Relaxed crystal structures

Si2Se3 (P63/mmc), relaxed in r2SCAN+rVV10:
{"group": "P6_3/mmc", "cell": {"a": 3.578, "c": 18.79}, "sites": [["Si", "4f", "1/3", "2/3", 0.1576], ["Se", "2b", 0, 0, 0.25], ["Se", "4f", "1/3", "2/3", 0.5869]]}

Si2Se3 (P-3), relaxed in r2SCAN+rVV10:
{"group": "P-3", "cell": {"a": 14.087, "c": 6.777}, "sites": [["Si", "2d", "2/3", "1/3", 0.2604], ["Si", "2d", "2/3", "1/3", 0.9253], ["Si", "6g", 0.2646, 0.0813, 0.967], ["Si", "6g", 0.4092, 0.2383, 0.1026], ["Se", "6g", 0.1579, -0.0263, 0.2203], ["Se", "6g", 0.3225, 0.9976, 0.748], ["Se", "6g", 0.496, 0.1977, 0.3478], ["Se", "6g", 0.5145, 0.3416, 0.8403]]}

Si2Se3 (R-3), relaxed in r2SCAN+rVV10:
{"group": "R-3", "cell": {"a": 6.356, "c": 22.482}, "sites": [["Si", "6c", 0, 0, 0.282], ["Si", "6c", 0, 0, 0.3854], ["Se", "18f", 0.3351, 0.0008, 0.0908]]}

Si2Se3 (Cm), relaxed in r2SCAN+rVV10:
{"group": "Cm", "cell": {"a": 6.756, "b": 13.946, "c": 6.515, "beta": 88.6}, "sites": [["Si", "4b", 0.42, 0.1011, 0.94], ["Si", "4b", 0.5814, 0.2352, 0.0621], ["Se", "2a", 0.327, 0, 0.2012], ["Se", "2a", 0.5839, 0, 0.7189], ["Se", "4b", 0.8371, 0.2033, 0.2752], ["Se", "4b", 0.6574, 0.3283, 0.782]]}

Si2Se3 (P1), relaxed in r2SCAN+rVV10:
{"group": "P1", "cell": {"a": 7.135, "b": 6.832, "c": 12.965, "alpha": 79.91, "beta": 100.57, "gamma": 70.62}, "sites": [["Si", "1a", 0.058, 0.825, 0], ["Si", "1a", 0.9309, 0.1753, 0.0036], ["Si", "1a", 0.5862, 0.0372, 0.8469], ["Si", "1a", 0.2442, 0.1252, 0.8445], ["Si", "1a", 0.2759, 0.1674, 0.5899], ["Si", "1a", 0.3084, 0.3683, 0.4355], ["Si", "1a", 0.3099, 0.8716, 0.4073], ["Si", "1a", 0.1055, 0.8388, 0.2561], ["Se", "1a", 0.3116, 0.6638, 0.1567], ["Se", "1a", 0.6538, 0.3422, 0.8576], ["Se", "1a", 0.857, 0.1723, 0.1681], ["Se", "1a", 0.1763, 0.8165, 0.8489], ["Se", "1a", 0.2013, 0.2768, -0.0138], ["Se", "1a", 0.77, 0.7438, -0.0094], ["Se", "1a", 0.6089, 0.9515, 0.6857], ["Se", "1a", 0.9804, 0.6007, 0.3387], ["Se", "1a", 0.082, 0.3744, 0.6812], ["Se", "1a", 0.478, 0.0945, 0.3638], ["Se", "1a", 0.5444, 0.5244, 0.4737], ["Se", "1a", 0.0986, -0.0236, 0.5179]]}

Si2Se3 (Cmcm), relaxed in r2SCAN+rVV10:
{"group": "Cmcm", "cell": {"a": 3.543, "b": 14.063, "c": 10.821}, "sites": [["Si", "8f", 0, 0.0493, 0.0868], ["Se", "4c", 0, 0.9467, 0.25], ["Se", "8f", 0.5, 0.1537, 0.0749]]}

Si2Se3 (P6122), relaxed in r2SCAN+rVV10:
{"group": "P6_122", "cell": {"a": 7.254, "c": 17.998}, "sites": [["Si", "12c", 0.1146, 0.8978, 0.0772], ["Se", "6a", 0.4016, 0, 0], ["Se", "12c", 0.1706, 0.3686, 0.9745]]}

Si2Se3 (R-3c), relaxed in r2SCAN+rVV10:
{"group": "R-3c", "cell": {"a": 6.329, "c": 45.428}, "sites": [["Si", "12c", 0, 0, 0.5572], ["Si", "12c", 0, 0, 0.6091], ["Se", "36f", 0.3352, -0.0008, 0.2958]]}

Si2Se3 (C2/m), relaxed in r2SCAN+rVV10:
{"group": "C2/m", "cell": {"a": 6.352, "b": 11.021, "c": 7.781, "beta": 105.31}, "sites": [["Si", "8j", 0.049, 0.3338, 0.1549], ["Se", "4i", 0.7508, 0, 0.2752], ["Se", "8j", 0.2529, 0.1674, 0.2705]]}

Si2Se3 (P1), relaxed in r2SCAN+rVV10:
{"group": "P1", "cell": {"a": 6.936, "b": 12.358, "c": 6.847, "alpha": 89.66, "beta": 107.46, "gamma": 90.49}, "sites": [["Si", "1a", 0.058, 0, 0.172], ["Si", "1a", 0.9468, 0.0006, 0.8232], ["Si", "1a", 0.6729, 0.8375, 0.0498], ["Si", "1a", 0.3293, 0.8412, 0.9445], ["Si", "1a", 0.0898, 0.4081, 0.9117], ["Si", "1a", 0.9599, 0.2536, 0.0208], ["Si", "1a", 0.4676, 0.5851, 0.0248], ["Si", "1a", 0.5812, 0.4337, 0.8971], ["Se", "1a", 0.208, 0.164, 0.2652], ["Se", "1a", 0.7539, 0.8471, 0.7462], ["Se", "1a", 0.7963, 0.1624, 0.7201], ["Se", "1a", 0.2548, 0.8499, 0.2524], ["Se", "1a", 0.2365, -0.0134, 0.7326], ["Se", "1a", 0.7716, -0.0186, 0.2661], ["Se", "1a", 0.7406, 0.6777, 0.2307], ["Se", "1a", 0.2747, 0.3669, 0.6937], ["Se", "1a", 0.2594, 0.6839, 0.761], ["Se", "1a", 0.7325, 0.3228, 0.1695], ["Se", "1a", 0.7886, 0.4793, 0.7031], ["Se", "1a", 0.2652, 0.5048, 0.1977]]}

Si2Se3 (P-1), relaxed in r2SCAN+rVV10:
{"group": "P-1", "cell": {"a": 14.17, "b": 14.139, "c": 6.944, "alpha": 98.01, "beta": 72.42, "gamma": 119.92}, "sites": [["Si", "2i", 0.6276, 0.3333, 0.242], ["Si", "2i", 0.6789, 0.3343, 0.8984], ["Si", "2i", 0.2631, 0.07, 0.9668], ["Si", "2i", 0.9305, 0.1917, 0.9655], ["Si", "2i", 0.8236, 0.7436, 0.9598], ["Si", "2i", 0.3909, 0.2258, 0.0941], ["Si", "2i", 0.7543, 0.1802, 0.0932], ["Si", "2i", 0.8066, 0.5912, 0.0876], ["Se", "2i", 0.1186, 0.9626, 0.2295], ["Se", "2i", 0.9909, 0.1837, 0.2303], ["Se", "2i", 0.7915, 0.8521, 0.2176], ["Se", "2i", 0.3539, 0.9864, 0.7442], ["Se", "2i", 0.0518, 0.3392, 0.7534], ["Se", "2i", 0.7151, 0.692, 0.7404], ["Se", "2i", 0.4503, 0.1889, 0.3327], ["Se", "2i", 0.7572, 0.311, 0.3318], ["Se", "2i", 0.6393, 0.4991, 0.3305], ["Se", "2i", 0.5307, 0.3261, 0.8157], ["Se", "2i", 0.7042, 0.1852, 0.8092], ["Se", "2i", 0.8406, 0.4956, 0.7995]]}

Si2Se3 (C2), relaxed in r2SCAN+rVV10:
{"group": "C2", "cell": {"a": 7.128, "b": 10.861, "c": 7.015, "beta": 104.53}, "sites": [["Si", "4c", 0.057, 0, 0.1666], ["Si", "4c", 0.1673, 0.3211, 0.0603], ["Se", "4c", 0.255, 0.1619, 0.2857], ["Se", "4c", 0.2304, 0.8206, 0.2273], ["Se", "4c", 0.7743, 0.9855, 0.2667]]}

Si2Se3 (P-1), relaxed in r2SCAN+rVV10:
{"group": "P-1", "cell": {"a": 14.28, "b": 13.896, "c": 7.891, "alpha": 72.79, "beta": 123.73, "gamma": 120.25}, "sites": [["Si", "2i", 0.7327, 0.328, 0.2693], ["Si", "2i", 0.6148, 0.3152, 0.9234], ["Si", "2i", 0.2462, 0.0765, 0.9905], ["Si", "2i", 0.9081, 0.198, 0.9915], ["Si", "2i", 0.8135, 0.7378, 0.9283], ["Si", "2i", 0.4303, 0.2357, 0.1325], ["Si", "2i", 0.7769, 0.1583, 0.1145], ["Si", "2i", 0.8477, 0.5784, 0.0621], ["Se", "2i", 0.2125, 0.9464, 0.2318], ["Se", "2i", 0.087, 0.1849, 0.261], ["Se", "2i", 0.8927, 0.8448, 0.188], ["Se", "2i", 0.2374, 1.0143, 0.741], ["Se", "2i", 0.9471, 0.3693, 0.8324], ["Se", "2i", 0.6045, 0.6815, 0.7089], ["Se", "2i", 0.6009, 0.207, 0.3918], ["Se", "2i", 0.885, 0.2756, 0.3765], ["Se", "2i", 0.807, 0.5102, 0.328], ["Se", "2i", 0.4438, 0.3314, 0.8466], ["Se", "2i", 0.5815, 0.1458, 0.8653], ["Se", "2i", 0.7269, 0.4626, 0.7883]]}

Si2Se3 (P-1), relaxed in r2SCAN+rVV10:
{"group": "P-1", "cell": {"a": 14.221, "b": 14.146, "c": 9.086, "alpha": 121.39, "beta": 96.82, "gamma": 120.12}, "sites": [["Si", "2i", 0.7352, 0.4447, 0.2224], ["Si", "2i", 0.6242, 0.2745, 0.88], ["Si", "2i", 0.2467, 0.0502, 0.9659], ["Si", "2i", 0.9147, 0.1706, 0.9561], ["Si", "2i", 0.8018, 0.7271, 0.9692], ["Si", "2i", 0.433, 0.264, 0.0775], ["Si", "2i", 0.7984, 0.2248, 0.0769], ["Si", "2i", 0.8442, 0.6343, 0.087], ["Se", "2i", 0.2295, 0.0817, 0.2324], ["Se", "2i", 0.0996, 0.2906, 0.2157], ["Se", "2i", 0.8936, 0.9664, 0.2242], ["Se", "2i", 0.2359, 0.8565, 0.7564], ["Se", "2i", 0.9389, 0.2154, 0.7497], ["Se", "2i", 0.5877, 0.5642, 0.7594], ["Se", "2i", 0.6031, 0.3424, 0.3123], ["Se", "2i", 0.9105, 0.4742, 0.3083], ["Se", "2i", 0.785, 0.6554, 0.3187], ["Se", "2i", 0.4289, 0.204, 0.7847], ["Se", "2i", 0.6156, 0.0846, 0.7876], ["Se", "2i", 0.7408, 0.3962, 0.7925]]}

Si2Se3 (R-3), relaxed in r2SCAN+rVV10:
{"group": "R-3", "cell": {"a": 14.188, "c": 19.495}, "sites": [["Si", "6c", 0, 0, 0.7444], ["Si", "6c", 0, 0, 0.6274], ["Si", "18f", 0.2611, 0.0705, 0.9893], ["Si", "18f", 0.41, 0.2287, 0.0286], ["Se", "18f", 0.1498, 0.9656, 0.0765], ["Se", "18f", 0.326, 0.9857, 0.9199], ["Se", "18f", 0.5033, 0.1898, 0.1089], ["Se", "18f", 0.5022, 0.3118, 0.9285]]}

Si2Se3 (P-1), relaxed in r2SCAN+rVV10:
{"group": "P-1", "cell": {"a": 8.157, "b": 10.301, "c": 11.032, "alpha": 110.84, "beta": 103.15, "gamma": 101.93}, "sites": [["Si", "2i", 0.0262, 0.2082, 0.1614], ["Si", "2i", 0.0282, 0.2068, 0.4857], ["Si", "2i", 0.2423, 0.0918, 0.1571], ["Si", "2i", 0.2448, 0.0915, 0.4855], ["Si", "2i", 0.3615, 0.4109, 0.7797], ["Si", "2i", 0.3621, 0.4109, 0.1147], ["Se", "2i", 0.1471, 0.8417, 0.3901], ["Se", "2i", 0.1533, 0.8422, 0.0534], ["Se", "2i", 0.1597, 0.8361, 0.7218], ["Se", "2i", 0.1944, 0.4486, 0.6058], ["Se", "2i", 0.1943, 0.4496, 0.2569], ["Se", "2i", 0.2143, 0.4544, 0.937], ["Se", "2i", 0.4105, 0.1878, 0.0506], ["Se", "2i", 0.4139, 0.1889, 0.7125], ["Se", "2i", 0.4287, 0.1613, 0.375]]}
